Relaxed structures from a DFT study of As substituting for Si at the coincidence interface of B20 CoSi(001) with Ta-terminated WC-type TaN(0001)

They can include metastable forms and reference structures, such as a clean host or a free molecule. Learned potentials proposed many of the starting structures, and made any amorphous part.

A periodic cell (AsCo80N63Si79Ta84), relaxed in r2SCAN with the first 74 atoms held:
307
Lattice="8.7644 0 0 -4.3822 17.5288 0 -0.3116 -1.0505 22.454" pbc="T T T"
Co 3.882 3.992 0.503
Co -0.502 4.121 0.508
Co 3.947 8.681 0.545
Co -0.561 8.758 0.528
Si 7.466 1.862 0.631
Si 3.067 6.29 0.577
Si -1.336 6.476 0.585
Si 2.982 1.716 0.663
Si 3.086 10.933 0.671
Si -1.466 11.014 0.71
Co -0.606 13.179 0.732
Co -0.593 17.106 0.742
Co 4.016 17.264 0.721
Co 4.055 13.082 0.756
Si 3.081 15.164 0.82
Si 1.692 13.062 0.906
Si -1.637 15.138 0.925
Si 1.684 17.248 0.906
Si 1.688 8.6 0.998
Si 1.69 4.043 1.128
Si 6.053 4.155 1.085
Co 0.833 6.434 1.306
Co 5.19 6.435 1.349
Si 6.054 8.641 1.275
Co 0.816 10.894 1.315
Co 5.2 1.917 1.366
Co 0.803 1.946 1.489
Co 0.853 15.151 1.524
Si -2.711 17.23 1.525
Co 5.17 10.843 1.577
Si -2.705 12.961 1.594
Co -3.662 15.147 1.78
N -0.018 4.941 19.437
N -0.019 -0.039 19.543
N 2.909 -0.026 19.532
N 5.828 0.007 19.532
N 7.292 2.448 19.5
N 1.429 2.474 19.473
N 4.379 2.505 19.486
N 2.913 4.954 19.464
N 5.825 4.983 19.461
N -1.473 7.415 19.494
N 1.437 7.44 19.463
N 4.38 7.473 19.518
N 0.001 9.927 19.483
N 2.921 9.933 19.542
N -2.922 9.959 19.544
N -1.463 12.439 19.6
N 1.44 12.474 19.552
N 4.381 12.469 19.633
N -2.93 14.991 19.624
N 0.008 15.025 19.561
N 2.909 14.967 19.618
Ta -1.467 4.138 20.834
Ta 2.89 1.722 20.862
Ta 2.886 6.648 20.875
Ta -1.422 9.074 20.869
Ta 4.372 -0.806 21.004
Ta 7.263 -0.847 20.96
Ta 0.023 1.628 21.005
Ta 5.803 1.726 21.044
Ta 1.437 4.118 21.017
Ta 4.364 4.226 20.956
Ta 0.008 6.552 20.969
Ta 5.821 6.644 21.05
Ta 1.441 9.048 21.025
Ta 4.381 9.159 21.033
Ta 0.008 11.543 21.02
Ta 2.894 11.606 20.99
Ta -1.439 14.159 20.99
Ta 1.46 -0.855 21.132
Ta 1.414 14.095 21.057
Ta -2.907 11.592 21.153
Ta 4.412 14.145 21.185
Co -1.405 5.437 2.612
Co 2.989 5.398 2.645
Co 7.335 0.99 2.728
Si 3.878 3.237 2.726
Si -0.534 3.274 2.723
Si -0.497 7.733 2.705
Si 3.85 7.708 2.715
Co 2.94 9.844 2.704
Co -1.392 9.893 2.745
Co 3.017 1.009 2.818
Si -0.473 12.106 2.868
Si 3.819 12.083 2.911
Co 2.933 14.163 2.883
Si -0.49 16.389 2.943
Co -1.392 14.21 2.981
Si 3.791 16.436 2.965
Si 0.845 5.484 3.452
Si 5.233 5.478 3.464
Si 0.834 9.901 3.529
Si 5.237 1.046 3.576
Si 0.823 1.075 3.632
Co 1.734 3.218 3.596
Co 6.107 3.205 3.551
Co 1.717 7.65 3.578
Co 6.112 7.653 3.572
Si 5.223 9.884 3.623
Si 0.842 14.225 3.71
Co -2.658 12.011 3.786
Co 1.701 12.006 3.779
Si -3.562 14.235 3.823
Co 1.706 16.35 3.803
Co -2.662 16.369 3.826
Co -0.474 4.161 4.816
Co 3.926 4.156 4.836
Si -1.335 6.318 4.851
Si 3.027 6.308 4.859
Co -0.485 8.566 4.877
Co 3.894 8.558 4.88
Co 3.918 -0.223 5.039
Co 8.274 -0.224 5.04
Si 3.027 1.907 4.969
Si 7.405 1.909 4.957
Si -1.339 10.692 5.047
Si 3.018 10.681 5.036
Co -0.479 12.917 5.083
Co 3.886 12.907 5.08
Si 3.013 15.054 5.148
Si -1.353 15.065 5.161
Si 6.077 4.082 5.647
Si 1.644 4.126 5.683
Co 0.772 6.367 5.731
Co 5.176 6.381 5.709
Si 1.645 8.509 5.739
Co 0.771 1.971 5.819
Co 5.197 1.958 5.821
Si 6.057 8.513 5.758
Si 1.631 -0.268 5.9
Co 0.771 10.726 5.912
Co 5.159 10.736 5.918
Si 1.654 12.858 5.939
Si 1.659 17.24 5.9
Si -2.724 12.865 5.952
Co -3.615 15.118 6.023
Co 0.786 15.101 6.002
Si 3.831 3.261 7.029
Co -1.382 5.415 6.952
Co 2.962 5.442 6.97
Co 2.955 1.061 7.131
Co 7.36 1.064 7.132
Si 3.836 7.709 7.079
Co 2.943 9.803 7.149
Si -0.537 3.293 7.154
Si -0.538 7.655 7.172
Co -1.409 9.787 7.167
Si -0.537 12.028 7.331
Si 3.842 12.031 7.341
Co -1.43 14.19 7.296
Co 2.959 14.184 7.284
Si -0.536 16.439 7.29
Si 3.84 16.459 7.37
As 5.305 5.519 7.829
Co 1.687 3.28 7.889
Si 0.784 5.464 7.87
Co 1.667 7.602 7.94
Si 5.237 1.136 7.99
Si 0.773 1.162 8.028
Co 6.15 3.216 7.99
Co 6.126 7.617 8.012
Si 0.799 9.812 8.034
Si 5.238 9.853 8.025
Si 0.833 14.245 8.141
Co 1.694 11.95 8.162
Co -2.664 11.978 8.2
Si -3.58 14.269 8.156
Co 1.732 16.401 8.182
Co -2.692 16.452 8.152
Co 3.971 4.214 9.051
Si 3.001 6.311 9.248
Co 3.907 8.528 9.24
Co 3.886 -0.111 9.337
Si 3.009 2.032 9.307
Co -0.541 4.232 9.346
Co -0.51 8.489 9.418
Co -0.505 12.963 9.492
Co 3.857 12.956 9.517
Co 8.244 -0.068 9.555
Si 3.013 10.609 9.637
Si -1.374 15.188 9.612
Si -1.357 10.699 9.754
Si 2.992 15.121 9.844
Si 7.376 2.109 9.926
Si 1.948 4.236 9.928
Si -1.37 6.32 10.002
Co 5.03 2.145 10.119
Co 0.907 2.249 10.145
Si 5.998 4.242 10.071
Co 0.915 6.223 10.076
Co 5.019 6.349 10.089
Si 1.77 8.332 10.091
Si 5.979 -0.053 10.206
Si 1.73 0.056 10.172
Si 5.986 8.421 10.152
Co 0.83 10.513 10.295
Co 5.189 10.653 10.292
Si 1.624 12.801 10.251
Si -2.744 12.986 10.252
Co 0.74 15.2 10.314
Co -3.533 15.277 10.333
Ta 4.343 4.152 12.121
Ta 2.901 6.642 12.138
Ta 2.902 1.595 12.156
Ta 4.335 9.147 12.242
Ta -1.441 9.249 12.229
Ta -1.453 14.173 12.247
Ta -0.018 1.526 12.277
Ta 5.851 1.599 12.327
Ta 1.409 4.144 12.303
Ta 7.334 4.063 12.257
Ta -0.023 6.677 12.296
Ta 5.873 6.655 12.306
Ta 2.929 11.64 12.255
Ta 0.002 11.753 12.314
Ta 4.358 14.079 12.332
Ta 2.93 16.573 12.279
Ta -0.01 16.685 12.282
Ta 1.465 9.235 12.399
Ta -2.936 11.664 12.444
Ta 1.483 14.177 12.419
Ta -2.966 16.595 12.44
N 1.447 2.425 13.702
N 4.365 2.458 13.675
N -0.028 4.999 13.741
N 2.911 4.977 13.667
N 5.833 4.951 13.68
N -1.468 7.519 13.74
N 1.455 7.485 13.733
N 4.378 7.479 13.716
N -0.012 -0.089 13.825
N 2.907 -0.051 13.767
N 5.831 -0.078 13.77
N 7.309 2.449 13.757
N -0.019 10.024 13.777
N 2.933 9.991 13.784
N 5.832 9.968 13.768
N -1.463 12.507 13.818
N 1.453 12.474 13.811
N -2.929 14.935 13.812
N -0.013 14.994 13.783
N 2.933 14.96 13.839
N 4.385 12.463 13.85
Ta 2.911 1.625 15.144
Ta 1.449 4.128 15.144
Ta 4.37 4.129 15.111
Ta 2.915 6.638 15.129
Ta -0.01 1.617 15.186
Ta 5.83 1.62 15.18
Ta 7.291 4.128 15.151
Ta -0.01 6.648 15.166
Ta 5.832 6.638 15.159
Ta -1.469 9.149 15.183
Ta 1.455 9.146 15.208
Ta 4.377 9.139 15.189
Ta 2.917 11.646 15.232
Ta -0.007 11.655 15.231
Ta -1.465 14.149 15.236
Ta -2.928 16.639 15.249
Ta 2.912 16.642 15.225
Ta -0.011 16.651 15.208
Ta -2.925 11.645 15.263
Ta 1.454 14.145 15.258
Ta 4.378 14.138 15.266
N 1.45 2.461 16.605
N 4.37 2.466 16.596
N 7.291 2.453 16.616
N -0.008 4.962 16.593
N 2.912 4.963 16.577
N 5.825 4.965 16.586
N -1.474 7.465 16.612
N 1.455 7.466 16.609
N 4.373 7.468 16.61
N -0.007 9.974 16.647
N -0.011 -0.052 16.669
N 2.912 -0.044 16.651
N 5.832 -0.043 16.654
N 2.92 9.973 16.657
N 5.832 9.97 16.661
N -1.468 12.481 16.697
N 1.457 12.476 16.688
N 4.376 12.476 16.712
N -2.929 14.973 16.71
N -0.01 14.984 16.686
N 2.919 14.975 16.704
Ta 2.909 1.632 18.046
Ta -1.478 4.128 18.024
Ta 1.449 4.131 18.044
Ta 4.37 4.138 18.033
Ta -0.011 6.623 18.047
Ta 2.913 6.628 18.033
Ta -0.015 1.623 18.077
Ta 5.828 1.634 18.079
Ta 5.828 6.632 18.063
Ta -1.471 9.126 18.067
Ta 1.457 9.13 18.087
Ta 4.377 9.135 18.1
Ta -0.006 11.636 18.12
Ta 2.918 11.637 18.131
Ta -1.466 14.146 18.148
Ta 1.453 14.147 18.146
Ta -2.933 16.651 18.145
Ta -0.01 16.664 18.11
Ta 2.91 16.651 18.118
Ta -2.928 11.639 18.164
Ta 4.376 14.143 18.187

A periodic cell (AsCo80N63Si79Ta84), relaxed in r2SCAN with the first 74 atoms held:
307
Lattice="8.7644 0 0 -4.3822 17.5288 0 -0.3116 -1.0505 22.454" pbc="T T T"
Co 3.882 3.992 0.503
Co -0.502 4.121 0.508
Co 3.947 8.681 0.545
Co -0.561 8.758 0.528
Si 7.466 1.862 0.631
Si 3.067 6.29 0.577
Si -1.336 6.476 0.585
Si 2.982 1.716 0.663
Si 3.086 10.933 0.671
Si -1.466 11.014 0.71
Co -0.606 13.179 0.732
Co -0.593 17.106 0.742
Co 4.016 17.264 0.721
Co 4.055 13.082 0.756
Si 3.081 15.164 0.82
Si 1.692 13.062 0.906
Si -1.637 15.138 0.925
Si 1.684 17.248 0.906
Si 1.688 8.6 0.998
Si 1.69 4.043 1.128
Si 6.053 4.155 1.085
Co 0.833 6.434 1.306
Co 5.19 6.435 1.349
Si 6.054 8.641 1.275
Co 0.816 10.894 1.315
Co 5.2 1.917 1.366
Co 0.803 1.946 1.489
Co 0.853 15.151 1.524
Si -2.711 17.23 1.525
Co 5.17 10.843 1.577
Si -2.705 12.961 1.594
Co -3.662 15.147 1.78
N -0.018 4.941 19.437
N -0.019 -0.039 19.543
N 2.909 -0.026 19.532
N 5.828 0.007 19.532
N 7.292 2.448 19.5
N 1.429 2.474 19.473
N 4.379 2.505 19.486
N 2.913 4.954 19.464
N 5.825 4.983 19.461
N -1.473 7.415 19.494
N 1.437 7.44 19.463
N 4.38 7.473 19.518
N 0.001 9.927 19.483
N 2.921 9.933 19.542
N -2.922 9.959 19.544
N -1.463 12.439 19.6
N 1.44 12.474 19.552
N 4.381 12.469 19.633
N -2.93 14.991 19.624
N 0.008 15.025 19.561
N 2.909 14.967 19.618
Ta -1.467 4.138 20.834
Ta 2.89 1.722 20.862
Ta 2.886 6.648 20.875
Ta -1.422 9.074 20.869
Ta 4.372 -0.806 21.004
Ta 7.263 -0.847 20.96
Ta 0.023 1.628 21.005
Ta 5.803 1.726 21.044
Ta 1.437 4.118 21.017
Ta 4.364 4.226 20.956
Ta 0.008 6.552 20.969
Ta 5.821 6.644 21.05
Ta 1.441 9.048 21.025
Ta 4.381 9.159 21.033
Ta 0.008 11.543 21.02
Ta 2.894 11.606 20.99
Ta -1.439 14.159 20.99
Ta 1.46 -0.855 21.132
Ta 1.414 14.095 21.057
Ta -2.907 11.592 21.153
Ta 4.412 14.145 21.185
Co -1.405 5.437 2.614
Co 2.989 5.399 2.644
Co 7.334 0.994 2.729
Si 3.881 3.24 2.728
Si -0.537 3.277 2.729
Si -0.496 7.729 2.708
Si 3.854 7.706 2.717
Co 2.944 9.841 2.704
Co -1.389 9.891 2.744
Co 3.018 1.011 2.818
Si -0.47 12.103 2.866
Si 3.821 12.081 2.911
Co 2.936 14.162 2.882
Si -0.489 16.391 2.942
Co -1.389 14.209 2.98
Si 3.792 16.438 2.964
Si 0.845 5.485 3.456
Si 5.236 5.482 3.472
Si 0.837 9.897 3.528
Si 0.824 1.078 3.63
Si 5.237 1.054 3.578
Co 1.733 3.223 3.593
Co 6.106 3.217 3.571
Co 1.721 7.647 3.578
Co 6.116 7.649 3.573
Si 5.226 9.879 3.624
Si 0.845 14.223 3.708
Co -2.655 12.007 3.783
Co 1.706 12.001 3.778
Si -3.56 14.233 3.821
Co -2.661 16.369 3.824
Co 1.707 16.351 3.8
Co -0.483 4.173 4.829
Co 3.926 4.163 4.833
Si -1.342 6.317 4.873
Si 3.035 6.31 4.86
Co 3.907 8.547 4.887
Co -0.48 8.562 4.878
Co 3.917 -0.221 5.036
Co 8.276 -0.22 5.037
Si 3.032 1.918 4.968
Si 7.402 1.92 4.954
Si -1.334 10.685 5.045
Si 3.026 10.672 5.034
Co -0.473 12.912 5.079
Co 3.89 12.903 5.078
Si 3.016 15.052 5.143
Si -1.349 15.062 5.156
Si 1.646 4.133 5.679
Si 6.061 4.112 5.697
Co 0.775 6.366 5.733
Co 5.185 6.371 5.731
Si 1.655 8.501 5.739
Co 0.771 1.986 5.804
Co 5.194 1.964 5.818
Si 6.063 8.498 5.766
Si 1.636 -0.262 5.893
Co 0.78 10.718 5.907
Co 5.165 10.728 5.917
Si -2.721 12.858 5.946
Si 1.66 12.852 5.934
Si 1.657 17.241 5.894
Co -3.611 15.116 6.019
Co 0.789 15.099 5.997
Si 3.866 3.3 7.035
Co -1.394 5.431 6.998
Co 2.972 5.437 6.97
Co 2.962 1.074 7.125
Co 7.353 1.073 7.114
Si -0.541 3.308 7.15
Si 3.868 7.667 7.102
Co 2.959 9.782 7.143
Si -0.538 7.647 7.172
Co -1.404 9.778 7.165
Si -0.53 12.015 7.321
Si 3.848 12.021 7.335
Co -1.419 14.177 7.284
Co 2.964 14.178 7.276
Si -0.531 16.441 7.28
Si 3.837 16.459 7.353
Si 5.274 5.502 7.83
Co 1.694 3.287 7.887
Si 0.791 5.466 7.866
Co 1.675 7.602 7.936
Si 5.243 1.144 7.988
Si 0.761 1.186 7.979
Co 6.142 3.233 7.985
Co 6.129 7.576 8.029
Si 0.812 9.806 8.028
Si 5.248 9.837 8.022
Si 0.843 14.237 8.134
Si -3.576 14.252 8.145
Co -2.686 16.447 8.136
Co 1.706 11.94 8.154
Co -2.66 11.965 8.188
Co 1.733 16.399 8.179
Co 3.973 4.22 9.058
Si 3.024 6.303 9.212
Co 3.916 8.527 9.244
Co 3.902 -0.115 9.328
Si 3.036 2.064 9.28
Co -0.525 4.224 9.347
Co -0.499 8.493 9.414
Co 8.229 -0.054 9.503
Co -0.487 12.93 9.477
Co 3.856 12.939 9.512
Si -1.355 15.104 9.549
Si 3.023 10.605 9.636
Si -1.351 10.686 9.742
Si 7.38 2.119 9.937
Si 1.953 4.246 9.932
Si -1.374 6.327 9.867
Si 2.991 15.11 9.851
Si 5.999 4.277 10.027
Co 0.92 2.245 10.143
Co 5.041 2.163 10.126
Co 0.924 6.233 10.07
Co 5.022 6.346 10.078
Si 1.786 8.332 10.085
Si 5.983 -0.057 10.206
As 1.731 0.016 10.209
Si 5.992 8.416 10.155
Si 1.631 12.794 10.249
Si -2.734 12.963 10.247
Co 0.838 10.511 10.291
Co 5.199 10.649 10.292
Co -3.53 15.21 10.305
Co 0.738 15.2 10.309
Ta 4.342 4.152 12.111
Ta 2.897 6.633 12.131
Ta 2.909 1.604 12.166
Ta 7.32 4.059 12.243
Ta 4.332 9.144 12.236
Ta -1.444 9.247 12.229
Ta -1.452 14.178 12.241
Ta -0.024 1.531 12.292
Ta 5.85 1.591 12.329
Ta 1.401 4.141 12.302
Ta -0.038 6.67 12.272
Ta 5.875 6.652 12.292
Ta 2.929 11.639 12.255
Ta 0.003 11.754 12.309
Ta 4.364 14.083 12.332
Ta 2.938 16.576 12.284
Ta 0.007 16.679 12.295
Ta 1.462 9.232 12.393
Ta -2.936 11.662 12.445
Ta 1.484 14.177 12.419
Ta -2.969 16.603 12.466
N 1.444 2.426 13.708
N 4.362 2.456 13.675
N 5.828 4.95 13.672
N -0.035 4.997 13.731
N 2.907 4.976 13.662
N -1.471 7.518 13.733
N 1.448 7.48 13.72
N 4.376 7.476 13.707
N -0.015 -0.085 13.838
N 2.911 -0.05 13.777
N 5.834 -0.08 13.779
N 7.305 2.448 13.758
N -0.02 10.024 13.773
N 2.93 9.988 13.779
N 5.83 9.966 13.767
N -1.464 12.508 13.815
N 1.452 12.473 13.809
N 4.384 12.461 13.85
N -2.931 14.934 13.816
N -0.013 14.993 13.786
N 2.933 14.961 13.84
Ta 2.909 1.626 15.149
Ta 1.445 4.129 15.143
Ta 4.367 4.13 15.108
Ta 7.288 4.129 15.146
Ta 2.912 6.637 15.123
Ta -0.012 1.618 15.192
Ta 5.829 1.619 15.183
Ta -0.013 6.647 15.157
Ta 5.829 6.637 15.152
Ta -1.471 9.147 15.18
Ta 1.452 9.143 15.203
Ta 4.375 9.137 15.186
Ta 2.917 11.644 15.23
Ta -0.008 11.653 15.229
Ta -1.465 14.148 15.235
Ta -0.011 16.65 15.213
Ta 2.911 16.641 15.232
Ta -2.926 11.644 15.262
Ta 1.454 14.143 15.258
Ta 4.377 14.137 15.267
Ta -2.928 16.638 15.259
N 1.449 2.462 16.607
N 4.368 2.467 16.597
N 7.29 2.454 16.617
N -0.01 4.962 16.59
N 2.91 4.963 16.574
N 5.824 4.965 16.583
N -1.476 7.464 16.608
N 1.452 7.464 16.604
N 4.372 7.467 16.606
N -0.007 9.973 16.645
N -0.011 -0.052 16.675
N 2.912 -0.044 16.655
N 5.832 -0.043 16.658
N 2.919 9.971 16.654
N 5.831 9.969 16.659
N -1.469 12.48 16.696
N 1.456 12.474 16.687
N 4.376 12.475 16.712
N -2.93 14.972 16.712
N -0.01 14.982 16.687
N 2.918 14.974 16.706
Ta 2.909 1.633 18.047
Ta -1.479 4.128 18.023
Ta 1.448 4.131 18.044
Ta 4.369 4.138 18.032
Ta -0.012 6.623 18.044
Ta 2.912 6.628 18.03
Ta -0.015 1.624 18.079
Ta 5.828 1.634 18.08
Ta 5.827 6.632 18.061
Ta -1.472 9.125 18.065
Ta 1.456 9.129 18.085
Ta 4.376 9.134 18.099
Ta -0.006 11.635 18.119
Ta 2.917 11.635 18.13
Ta -1.466 14.145 18.148
Ta 1.453 14.146 18.146
Ta -2.933 16.651 18.148
Ta -0.01 16.663 18.112
Ta 2.91 16.651 18.12
Ta -2.929 11.638 18.163
Ta 4.376 14.142 18.188

A periodic cell (AsCo80N63Si79Ta84), relaxed in r2SCAN with the first 74 atoms held:
307
Lattice="8.7644 0 0 -4.3822 17.5288 0 -0.3116 -1.0505 22.454" pbc="T T T"
Co 3.882 3.992 0.503
Co -0.502 4.121 0.508
Co 3.947 8.681 0.545
Co -0.561 8.758 0.528
Si 7.466 1.862 0.631
Si 3.067 6.29 0.577
Si -1.336 6.476 0.585
Si 2.982 1.716 0.663
Si 3.086 10.933 0.671
Si -1.466 11.014 0.71
Co -0.606 13.179 0.732
Co -0.593 17.106 0.742
Co 4.016 17.264 0.721
Co 4.055 13.082 0.756
Si 3.081 15.164 0.82
Si 1.692 13.062 0.906
Si -1.637 15.138 0.925
Si 1.684 17.248 0.906
Si 1.688 8.6 0.998
Si 1.69 4.043 1.128
Si 6.053 4.155 1.085
Co 0.833 6.434 1.306
Co 5.19 6.435 1.349
Si 6.054 8.641 1.275
Co 0.816 10.894 1.315
Co 5.2 1.917 1.366
Co 0.803 1.946 1.489
Co 0.853 15.151 1.524
Si -2.711 17.23 1.525
Co 5.17 10.843 1.577
Si -2.705 12.961 1.594
Co -3.662 15.147 1.78
N -0.018 4.941 19.437
N -0.019 -0.039 19.543
N 2.909 -0.026 19.532
N 5.828 0.007 19.532
N 7.292 2.448 19.5
N 1.429 2.474 19.473
N 4.379 2.505 19.486
N 2.913 4.954 19.464
N 5.825 4.983 19.461
N -1.473 7.415 19.494
N 1.437 7.44 19.463
N 4.38 7.473 19.518
N 0.001 9.927 19.483
N 2.921 9.933 19.542
N -2.922 9.959 19.544
N -1.463 12.439 19.6
N 1.44 12.474 19.552
N 4.381 12.469 19.633
N -2.93 14.991 19.624
N 0.008 15.025 19.561
N 2.909 14.967 19.618
Ta -1.467 4.138 20.834
Ta 2.89 1.722 20.862
Ta 2.886 6.648 20.875
Ta -1.422 9.074 20.869
Ta 4.372 -0.806 21.004
Ta 7.263 -0.847 20.96
Ta 0.023 1.628 21.005
Ta 5.803 1.726 21.044
Ta 1.437 4.118 21.017
Ta 4.364 4.226 20.956
Ta 0.008 6.552 20.969
Ta 5.821 6.644 21.05
Ta 1.441 9.048 21.025
Ta 4.381 9.159 21.033
Ta 0.008 11.543 21.02
Ta 2.894 11.606 20.99
Ta -1.439 14.159 20.99
Ta 1.46 -0.855 21.132
Ta 1.414 14.095 21.057
Ta -2.907 11.592 21.153
Ta 4.412 14.145 21.185
Co -1.403 5.437 2.615
Co 2.99 5.399 2.644
Co 7.336 0.998 2.732
Si 3.883 3.241 2.731
Si -0.535 3.279 2.732
Si -0.494 7.73 2.704
Si 3.856 7.708 2.714
Co 2.947 9.845 2.703
Co -1.387 9.896 2.741
Co 3.018 1.014 2.82
Si -0.468 12.111 2.863
Si 3.825 12.088 2.909
Co 2.937 14.168 2.884
Si -0.487 16.397 2.944
Co -1.389 14.216 2.98
Si 3.795 16.443 2.965
Si 0.846 5.487 3.457
Si 5.239 5.482 3.472
Si 0.841 9.904 3.523
Si 0.826 1.085 3.636
Si 5.24 1.061 3.582
Co 1.734 3.225 3.599
Co 6.109 3.219 3.577
Co 1.724 7.648 3.574
Co 6.118 7.65 3.569
Si 5.23 9.885 3.621
Si 0.847 14.235 3.708
Co -2.653 12.019 3.782
Co 1.708 12.013 3.775
Si -3.556 14.243 3.823
Co -2.66 16.379 3.827
Co 1.71 16.361 3.803
Co -0.478 4.177 4.835
Co 3.931 4.167 4.837
Si -1.336 6.321 4.874
Si 3.039 6.313 4.858
Co -0.471 8.564 4.865
Co 3.909 8.551 4.88
Co 3.92 -0.211 5.04
Co 8.279 -0.209 5.041
Si 3.034 1.924 4.976
Si 7.408 1.927 4.968
Si -1.327 10.697 5.027
Si 3.031 10.682 5.023
Co -0.474 12.929 5.076
Co 3.895 12.916 5.076
Si 3.019 15.066 5.144
Si -1.347 15.078 5.159
Si 1.649 4.136 5.685
Si 6.066 4.119 5.703
Co 0.78 6.374 5.734
Co 5.191 6.375 5.73
Si 1.661 8.511 5.73
Co 0.776 1.988 5.827
Co 5.199 1.971 5.824
Si 6.067 8.503 5.751
Si 1.639 -0.25 5.902
Si 6.045 -0.272 5.9
Co 0.786 10.732 5.89
Co 5.168 10.745 5.902
Si 1.662 12.871 5.928
Si -2.715 12.874 5.953
Co -3.609 15.133 6.019
Co 0.79 15.117 5.998
Si 3.868 3.303 7.043
Co -1.387 5.443 7.007
Co 2.978 5.444 6.969
Co 2.964 1.083 7.136
Co 7.364 1.081 7.137
Si 3.875 7.675 7.09
Co -1.397 9.782 7.111
Co 2.973 9.799 7.131
Si -0.532 3.316 7.164
Si -0.527 7.667 7.173
Si 3.86 12.041 7.328
Si -0.524 12.05 7.303
Co -1.422 14.208 7.292
Co 2.965 14.196 7.274
Si -0.53 16.459 7.293
Si 3.845 16.477 7.367
Si 5.275 5.511 7.831
Co 1.703 3.3 7.899
Si 0.799 5.481 7.87
Co 1.685 7.618 7.927
Si 0.782 1.184 8.03
Si 5.244 1.156 7.996
Co 6.146 3.246 7.991
Co 6.145 7.591 8.03
Si 0.829 9.816 8.004
Si 5.26 9.845 7.995
Co 1.696 11.974 8.138
Si -3.57 14.287 8.142
Si 0.838 14.259 8.135
Co -2.638 11.979 8.208
Co 1.735 16.417 8.18
Co -2.687 16.471 8.155
Co 3.969 4.225 9.062
Si 3.026 6.314 9.199
Co 3.932 8.536 9.218
Co 3.893 -0.088 9.348
Si 3.017 2.051 9.318
Co -0.519 4.247 9.351
Co -0.493 8.535 9.434
Co 8.245 -0.045 9.546
Co -0.504 13.007 9.51
Co 3.866 12.978 9.49
Si 3.051 10.633 9.567
Si -1.372 15.219 9.621
Si -1.367 6.346 9.84
Si 2.991 15.141 9.83
Si 7.38 2.129 9.921
Si 1.951 4.271 9.938
As -1.318 10.759 9.938
Si 6 4.293 10.029
Co 5.045 2.179 10.13
Co 0.931 6.272 10.076
Co 5.015 6.348 10.073
Si 1.828 8.362 10.075
Si 5.985 -0.043 10.208
Si 1.725 0.075 10.177
Co 0.911 2.271 10.153
Si 5.974 8.388 10.168
Si 1.649 12.816 10.24
Co 0.929 10.525 10.268
Co 5.177 10.65 10.284
Si -2.782 13.058 10.258
Co 0.749 15.209 10.317
Co -3.543 15.3 10.332
Ta 4.341 4.15 12.112
Ta 2.891 6.622 12.132
Ta 2.902 1.59 12.159
Ta 7.32 4.048 12.242
Ta 4.321 9.135 12.237
Ta 2.926 11.628 12.247
Ta -1.448 14.167 12.248
Ta -0.02 1.516 12.275
Ta 5.847 1.587 12.33
Ta 1.395 4.136 12.303
Ta 5.868 6.634 12.295
Ta -0.053 6.656 12.277
Ta -1.467 9.224 12.262
Ta 0.019 11.741 12.325
Ta 4.354 14.077 12.337
Ta 2.93 16.567 12.278
Ta -0.009 16.678 12.284
Ta 1.456 9.219 12.395
Ta -2.942 11.663 12.441
Ta 1.483 14.169 12.419
Ta -2.964 16.592 12.442
N 1.444 2.418 13.701
N 4.361 2.45 13.676
N 5.825 4.941 13.678
N -0.038 4.988 13.736
N 2.904 4.969 13.663
N -1.479 7.51 13.742
N 1.441 7.469 13.721
N 4.372 7.468 13.708
N -0.012 -0.095 13.825
N 2.907 -0.057 13.769
N 5.829 -0.086 13.772
N 7.305 2.44 13.755
N -0.022 10.016 13.783
N 2.924 9.981 13.777
N 5.822 9.962 13.773
N -1.464 12.499 13.813
N 1.456 12.467 13.814
N 4.384 12.456 13.848
N -2.93 14.929 13.813
N -0.013 14.987 13.786
N 2.932 14.954 13.839
Ta 2.909 1.62 15.145
Ta 1.444 4.122 15.142
Ta 4.365 4.123 15.108
Ta 7.286 4.122 15.147
Ta 2.908 6.631 15.124
Ta -0.012 1.612 15.185
Ta 5.827 1.614 15.181
Ta -0.016 6.64 15.16
Ta 5.825 6.631 15.155
Ta -1.474 9.143 15.188
Ta 1.449 9.138 15.205
Ta 4.371 9.132 15.188
Ta -0.009 11.648 15.233
Ta 2.916 11.639 15.23
Ta -1.466 14.143 15.236
Ta -0.012 16.645 15.209
Ta 2.911 16.637 15.226
Ta -2.927 11.64 15.262
Ta 1.454 14.139 15.259
Ta 4.377 14.133 15.266
Ta -2.929 16.633 15.25
N 7.289 2.45 16.615
N 1.447 2.457 16.605
N 4.367 2.462 16.596
N -0.011 4.957 16.591
N 2.908 4.959 16.575
N 5.822 4.96 16.584
N -1.478 7.46 16.611
N 1.45 7.46 16.605
N 4.369 7.463 16.607
N -0.009 9.969 16.647
N -0.012 -0.055 16.669
N 2.911 -0.048 16.652
N 5.831 -0.047 16.655
N 2.917 9.968 16.655
N 5.828 9.966 16.661
N -1.47 12.476 16.697
N 1.456 12.471 16.688
N 4.375 12.472 16.711
N -2.93 14.969 16.71
N -0.011 14.98 16.686
N 2.918 14.971 16.704
Ta 2.908 1.63 18.046
Ta -1.479 4.126 18.023
Ta 1.447 4.129 18.043
Ta 4.368 4.136 18.032
Ta -0.013 6.621 18.045
Ta 2.911 6.626 18.031
Ta -0.016 1.621 18.077
Ta 5.827 1.632 18.079
Ta 5.826 6.63 18.062
Ta -1.473 9.123 18.067
Ta 1.455 9.127 18.086
Ta 4.375 9.132 18.099
Ta -0.007 11.634 18.12
Ta 2.917 11.634 18.13
Ta -1.466 14.144 18.148
Ta 1.453 14.145 18.146
Ta -2.933 16.65 18.146
Ta 2.909 16.649 18.118
Ta -0.01 16.662 18.11
Ta -2.929 11.637 18.164
Ta 4.376 14.141 18.187
